Relaxed surfaces of RhPd5Te4 (C2)

Miller indices refer to the conventional cell with roughly a = 6.5 Å, b = 6.7 Å, c = 9.5 Å, beta = 91.4°. A slab's termination, or an adsorbate's site, needn't be the most stable one. Unless it was free, the lattice is the bulk crystal's, which may come from another functional.

A (001) slab (5 Pd, 1 Rh and 4 Te atoms), relaxed in RPBE with the first 5 atoms held:
10
Lattice="4.7994 0 0 -0.1169 4.798 0 0 0 21.6658" pbc="T T F"
Te 1.285 1.296 5.853
Pd 3.685 2.432 6.115
Pd 1.213 3.694 7.146
Pd 2.379 1.298 8.387
Te 3.584 3.729 8.456
Te 1.129 1.098 10.839
Pd 3.558 2.422 10.771
Rh 1.183 3.508 12.036
Pd 2.533 1.101 13.08
Te 3.603 3.537 13.285

A (001) slab with H added as an adsorbate (1 H, 10 Pd, 2 Rh and 8 Te atoms), relaxed in RPBE with the first 10 atoms held:
21
Lattice="4.6825 4.798 0 -4.9163 4.798 0 0 0 21.6658" pbc="T T F"
Te -3.631 6.094 5.853
Te 1.168 6.094 5.853
Pd -1.115 2.432 6.115
Pd -1.232 7.23 6.115
Pd -3.587 3.694 7.146
Pd 1.213 3.694 7.146
Pd -2.537 6.096 8.387
Pd 2.262 6.096 8.387
Te -1.215 3.729 8.456
Te 3.584 3.729 8.456
Pd -1.251 2.412 10.797
Te -3.808 5.883 10.823
Te 0.984 5.901 10.794
Pd -1.421 7.214 10.79
Rh 1.037 8.277 12.001
Rh 1.106 3.547 12.157
Pd -2.466 5.885 13.107
Pd 2.344 5.852 13.119
Te -1.321 3.49 13.335
Te -1.273 8.273 13.299
H 1.115 4.587 13.47

A (001) slab with H added as an adsorbate (1 H, 10 Pd, 2 Rh and 8 Te atoms), relaxed in RPBE with the first 10 atoms held:
21
Lattice="4.6825 4.798 0 -4.9163 4.798 0 0 0 21.6658" pbc="T T F"
Te -1.248 3.583 5.861
Te -1.364 8.381 5.861
Pd -2.451 5.941 6.046
Pd 2.348 5.941 6.046
Rh 1.135 3.554 7.107
Rh 1.018 8.352 7.107
Te 1.109 1.152 8.332
Pd -1.284 2.416 8.337
Te 0.992 5.95 8.332
Pd -1.401 7.214 8.337
Te -1.155 3.729 10.647
Pd -2.533 6.088 10.74
Te -1.278 8.514 10.7
Pd 2.289 6.066 10.76
Pd -3.505 3.653 11.955
Pd 1.289 3.71 12.135
Pd -0.987 2.427 13.03
Pd -1.144 7.192 13.023
Te -3.496 5.975 13.314
H 0.086 3.702 13.401
Te 1.292 6.143 13.358

A (001) slab with H added as an adsorbate (1 H, 10 Pd, 2 Rh and 8 Te atoms), relaxed in RPBE with the first 10 atoms held:
21
Lattice="4.6825 4.798 0 -4.9163 4.798 0 0 0 21.6658" pbc="T T F"
Te -1.248 3.583 5.861
Te -1.364 8.381 5.861
Pd -2.451 5.941 6.046
Pd 2.348 5.941 6.046
Rh 1.135 3.554 7.107
Rh 1.018 8.352 7.107
Te 1.109 1.152 8.332
Pd -1.284 2.416 8.337
Te 0.992 5.95 8.332
Pd -1.401 7.214 8.337
Te -1.161 3.704 10.702
Pd -2.56 6.049 10.737
Pd 2.297 6.06 10.75
Te -1.261 8.485 10.705
Pd -3.566 3.618 12.001
Pd 1.288 3.661 11.996
Pd -1.073 2.502 13.056
Pd -1.185 7.028 13.151
Te -3.646 6.047 13.261
Te 1.283 6.03 13.316
H -1.218 6.315 14.561
